Relaxed structures: Pm-3m MgPd(110) on Fm-3m ScB12(110)

8 cells of MgPd(110) on 3 of ScB12(110), with [1-10] along [1-1-2]; the film is strained by +1.9% and +1.9% in the plane and −1.4% along its normal. The learned potential PET-MAD placed the film on the substrate, for up to three pairs of terminations. DFT then relaxed up to 6 Å on each side of the interface, with the rest of the substrate held and the rest of the film rigid, and the same atoms of each slab alone.

The strained slab of Pm-3m MgPd(110) alone (48 Mg and 48 Pd atoms), relaxed in r2SCAN+rVV10:
96
Lattice="5.2314 7.3983 0 -10.4628 7.3983 0 0 0 25.6" pbc="T T F"
Mg 0.471 2.382 7.22
Mg -2.146 4.23 7.221
Mg -4.761 6.082 7.221
Mg 3.085 6.079 7.221
Mg -7.378 7.928 7.221
Mg 0.471 7.931 7.221
Mg -2.147 9.777 7.221
Mg -4.761 11.63 7.221
Pd 0.47 5.155 7.492
Pd -2.145 7.005 7.492
Pd -4.763 8.855 7.492
Pd 3.087 8.853 7.492
Pd -7.376 10.703 7.492
Pd 0.468 10.706 7.492
Pd -2.143 12.551 7.492
Pd -4.764 14.405 7.492
Pd -0.839 3.303 9.492
Pd -3.455 5.152 9.492
Pd -6.071 7.001 9.492
Pd 1.777 7.001 9.492
Pd -8.687 8.851 9.492
Pd -0.839 8.851 9.492
Pd -3.455 10.701 9.492
Pd -6.071 12.55 9.492
Mg 1.776 4.226 9.56
Mg -0.84 6.076 9.56
Mg -3.456 7.926 9.56
Mg 4.391 7.926 9.561
Mg -6.071 9.775 9.561
Mg 1.776 9.775 9.559
Mg -0.84 11.624 9.561
Mg -3.456 13.474 9.559
Mg 0.466 2.373 11.697
Mg -2.15 4.223 11.696
Pd 0.466 5.147 11.727
Mg -4.766 6.072 11.697
Mg 3.082 6.073 11.697
Pd -2.15 6.997 11.727
Mg -7.381 7.922 11.697
Mg 0.465 7.922 11.696
Pd -4.765 8.847 11.727
Pd 3.081 8.847 11.727
Mg -2.15 9.772 11.697
Pd -7.382 10.696 11.727
Pd 0.466 10.696 11.727
Mg -4.766 11.621 11.696
Pd -2.15 12.546 11.727
Pd -4.765 14.395 11.727
Pd -0.845 3.293 13.89
Mg 1.771 4.218 13.89
Pd -3.461 5.143 13.89
Mg -0.845 6.067 13.89
Pd -6.076 6.992 13.89
Pd 1.771 6.992 13.89
Mg -3.461 7.917 13.89
Mg 4.386 7.917 13.89
Pd -8.692 8.842 13.89
Pd -0.845 8.842 13.89
Mg -6.076 9.767 13.89
Mg 1.771 9.767 13.89
Pd -3.461 10.691 13.89
Mg -0.845 11.616 13.89
Pd -6.076 12.541 13.89
Mg -3.461 13.466 13.89
Mg 0.464 2.37 16.044
Mg -2.152 4.22 16.044
Mg -4.767 6.069 16.044
Mg 3.08 6.069 16.044
Mg -7.383 7.919 16.044
Mg 0.464 7.919 16.044
Mg -2.152 9.768 16.044
Mg -4.767 11.618 16.044
Pd 0.463 5.143 16.076
Pd -2.153 6.993 16.076
Pd -4.769 8.842 16.076
Pd 3.078 8.842 16.076
Pd -7.385 10.692 16.076
Pd 0.463 10.692 16.076
Pd -2.153 12.541 16.076
Pd -4.769 14.391 16.076
Pd -0.845 3.296 18.104
Pd -3.461 5.146 18.104
Pd -6.077 6.995 18.104
Pd 1.77 6.995 18.104
Pd -8.692 8.845 18.104
Pd -0.845 8.845 18.104
Pd -3.461 10.694 18.104
Pd -6.077 12.544 18.104
Mg 1.771 4.223 18.312
Mg -0.845 6.072 18.312
Mg -3.46 7.922 18.312
Mg 4.387 7.922 18.312
Mg -6.076 9.771 18.312
Mg 1.771 9.771 18.312
Mg -0.845 11.621 18.312
Mg -3.46 13.47 18.312

The interface (144 B, 48 Mg, 48 Pd and 12 Sc atoms), relaxed in r2SCAN+rVV10:
252
Lattice="5.2314 7.3983 0 -10.4628 7.3983 0 0 0 35.84" pbc="T T F"
B 0.634 2.181 7.048
B -0.938 2.859 7.014
B -6.175 4.542 7.006
B -0.943 4.542 7.006
B -4.614 5.236 7.035
B 0.617 5.236 7.035
B -7.398 7.397 7
B -2.166 7.397 7
B 3.065 7.397 7
B -4.598 9.579 7.048
B 0.634 9.579 7.048
B -6.169 10.257 7.014
B -0.938 10.257 7.014
B -6.175 11.94 7.006
B -4.614 12.634 7.035
B -8.802 6.455 7.39
B -3.57 6.455 7.39
B 1.661 6.455 7.39
B -8.799 8.346 7.393
B -3.567 8.346 7.393
B 1.664 8.346 7.393
B -1.774 1.476 7.641
B -7.015 5.918 7.649
B -1.784 5.918 7.649
B 3.448 5.918 7.649
B -7.006 8.875 7.641
B -1.774 8.875 7.641
B -4.83 3.705 7.701
B 0.402 3.705 7.701
B -4.83 11.104 7.701
B -6.212 7.396 8.376
B -0.981 7.396 8.376
B 4.25 7.396 8.376
B -9.738 7.399 8.503
B -4.507 7.399 8.503
B 0.724 7.399 8.503
Sc -2.645 3.695 8.725
Sc 2.587 3.695 8.725
Sc -2.645 11.094 8.725
B -1.767 1.329 9.404
B -5.052 3.701 9.432
B 0.18 3.701 9.432
B -6.996 6.071 9.409
B -1.764 6.071 9.409
B 3.467 6.071 9.409
B -8.751 6.196 9.376
B -3.519 6.196 9.376
B 1.712 6.196 9.376
B -8.756 8.598 9.382
B -3.524 8.598 9.382
B 1.707 8.598 9.382
B -6.998 8.727 9.404
B -1.767 8.727 9.404
B -5.052 11.099 9.432
B -0.88 2.498 10.239
B -6.109 4.901 10.242
B -0.878 4.901 10.242
B -6.111 9.896 10.239
B -0.88 9.896 10.239
B -6.109 12.3 10.242
B 0.889 2.378 10.282
B -4.341 5.022 10.281
B 0.891 5.022 10.281
B -7.763 7.398 10.254
B -2.531 7.398 10.254
B 2.7 7.398 10.254
B -4.342 9.777 10.282
B 0.889 9.777 10.282
B -4.341 12.42 10.281
Sc 0 0 11.135
B -3.459 3.699 11.135
B -1.772 3.699 11.135
B 1.772 3.699 11.135
Sc -5.231 7.398 11.135
Sc 0 7.398 11.135
B -7.003 11.098 11.135
B -3.459 11.098 11.135
B -1.772 11.098 11.135
B 2.675 7.389 11.95
B -0.853 2.515 12.044
B -6.091 4.895 12.047
B -7.78 7.417 11.955
B -2.556 7.383 11.963
B -4.311 9.828 12.037
B -0.854 9.893 12.037
B -6.077 12.278 12.032
B -4.304 12.369 12.04
B 0.92 2.461 12.062
B -4.32 4.943 12.058
B -0.865 4.876 12.064
B 0.919 4.942 12.056
B 0.921 9.844 12.052
B -6.09 9.927 12.053
B -1.74 1.31 12.809
B -6.981 6.101 12.825
B 3.5 6.075 12.794
B -6.982 8.733 12.838
B -1.743 8.7 12.824
B -3.494 6.132 12.891
B -1.759 6.061 12.861
B 1.767 6.115 12.886
B 1.754 8.648 12.871
B -8.726 8.658 12.875
B -3.479 8.655 12.874
B -3.488 13.561 12.874
B -5.141 3.685 12.988
B 0.107 3.709 13.016
B -5.084 11.103 12.967
Sc -2.576 3.671 13.6
B -9.708 7.408 13.609
B -6.159 7.422 13.618
B -4.465 7.406 13.602
B -0.913 7.385 13.589
B 0.784 7.379 13.595
B 4.291 7.388 13.633
Sc -2.532 11.095 13.601
Sc -7.784 11.102 13.678
B 3.404 6.06 14.53
B 3.411 8.681 14.544
B -7.066 6.167 14.569
B -1.808 6.188 14.631
B -1.82 8.615 14.581
B -7.057 8.689 14.602
B -5.057 3.676 14.729
B 1.642 6.35 14.717
B -8.844 6.373 14.693
B -3.606 6.365 14.71
B 1.649 8.413 14.695
B -8.842 8.454 14.7
B -3.61 8.456 14.698
B -4.978 11.112 14.696
B 0.232 3.727 14.767
B -6.195 5.009 15.44
B -0.971 2.445 15.462
B 2.783 7.375 15.481
B -0.934 9.762 15.468
B -6.183 9.903 15.475
B -6.171 12.304 15.461
B 0.716 2.27 15.603
B -0.958 5.022 15.578
B -4.535 5.132 15.578
B -7.79 7.397 15.603
B -2.592 7.432 15.644
B 0.758 9.623 15.616
B -4.488 9.684 15.602
B -4.491 12.564 15.62
B 0.76 5.155 15.684
B -3.64 3.732 15.89
Sc -5.37 7.385 15.902
Sc -0.136 7.407 15.903
Sc 5.087 7.434 15.941
B -3.584 11.139 15.852
B 1.62 3.626 16.028
B -1.98 3.704 16.015
B -1.885 11.039 16.048
B -7.161 11.161 16.302
Mg -3.022 5.431 17.592
Mg -8.222 9.238 17.618
Mg -0.428 3.51 17.748
Pd -5.828 4.884 17.674
Pd -8.284 6.582 17.679
Pd -5.502 9.762 17.655
Pd -3.166 2.66 17.789
Pd 1.926 4.794 17.847
Pd -2.999 8.048 17.777
Mg 2.309 7.397 17.858
Mg -0.588 9.487 17.863
Mg -5.737 12.605 17.86
Mg -3.117 11.055 18.071
Pd -0.436 6.327 18.157
Pd -0.368 0.81 18.334
Mg -5.812 7.338 18.523
Mg -4.406 3.621 20.005
Pd -1.793 4.506 20.042
Pd 0.808 8.259 20.001
Mg -7.044 11.013 19.985
Pd 0.83 2.678 20.101
Mg -7.039 5.396 20.142
Pd 3.465 6.356 20.076
Mg -1.8 7.33 20.101
Mg -4.357 9.176 20.127
Mg -1.872 1.821 20.157
Mg 0.863 5.426 20.194
Pd -4.271 6.258 20.154
Mg -9.533 7.195 20.167
Pd -1.772 10.073 20.157
Pd -4.438 11.915 20.16
Pd -7.166 8.381 20.269
Pd -0.507 0.815 22.291
Pd -3.131 2.671 22.318
Mg -0.493 3.596 22.28
Pd -5.689 4.496 22.305
Pd 2.158 4.517 22.316
Mg -3.062 5.415 22.312
Pd -8.307 6.372 22.338
Pd -0.483 6.37 22.306
Mg -5.694 7.289 22.266
Mg 2.124 7.302 22.27
Pd -3.086 8.202 22.308
Mg -0.462 9.127 22.287
Pd -5.74 10.09 22.287
Mg -3.102 10.988 22.326
Mg -5.727 12.85 22.314
Mg -8.387 9.18 22.365
Mg -1.797 1.736 24.484
Pd 0.819 2.661 24.484
Mg -4.413 3.586 24.484
Pd -1.797 4.511 24.484
Mg -7.029 5.436 24.484
Mg 0.819 5.436 24.484
Pd -4.413 6.36 24.484
Pd 3.434 6.36 24.484
Mg -9.644 7.285 24.484
Mg -1.797 7.285 24.484
Pd -7.028 8.21 24.484
Pd 0.819 8.21 24.484
Mg -4.413 9.135 24.484
Pd -1.797 10.059 24.484
Mg -7.028 10.984 24.484
Pd -4.413 11.909 24.484
Mg -0.488 3.588 26.638
Mg -3.104 5.437 26.638
Mg -5.72 7.287 26.638
Mg 2.128 7.287 26.638
Mg -8.335 9.136 26.638
Mg -0.488 9.136 26.638
Mg -3.104 10.986 26.638
Mg -5.72 12.836 26.638
Pd -0.49 0.812 26.671
Pd -3.105 2.662 26.671
Pd -5.721 4.511 26.671
Pd 2.126 4.511 26.671
Pd -8.337 6.361 26.671
Pd -0.49 6.361 26.671
Pd -3.105 8.211 26.671
Pd -5.721 10.06 26.671
Pd 0.818 2.664 28.699
Pd -1.797 4.514 28.699
Pd -4.413 6.363 28.699
Pd 3.434 6.363 28.699
Pd -7.029 8.213 28.699
Pd 0.818 8.213 28.699
Pd -1.798 10.062 28.699
Pd -4.413 11.912 28.699
Mg -1.797 1.741 28.907
Mg -4.412 3.591 28.907
Mg -7.028 5.44 28.907
Mg 0.819 5.44 28.907
Mg -9.644 7.29 28.907
Mg -1.797 7.29 28.907
Mg -4.412 9.14 28.907
Mg -7.028 10.989 28.907
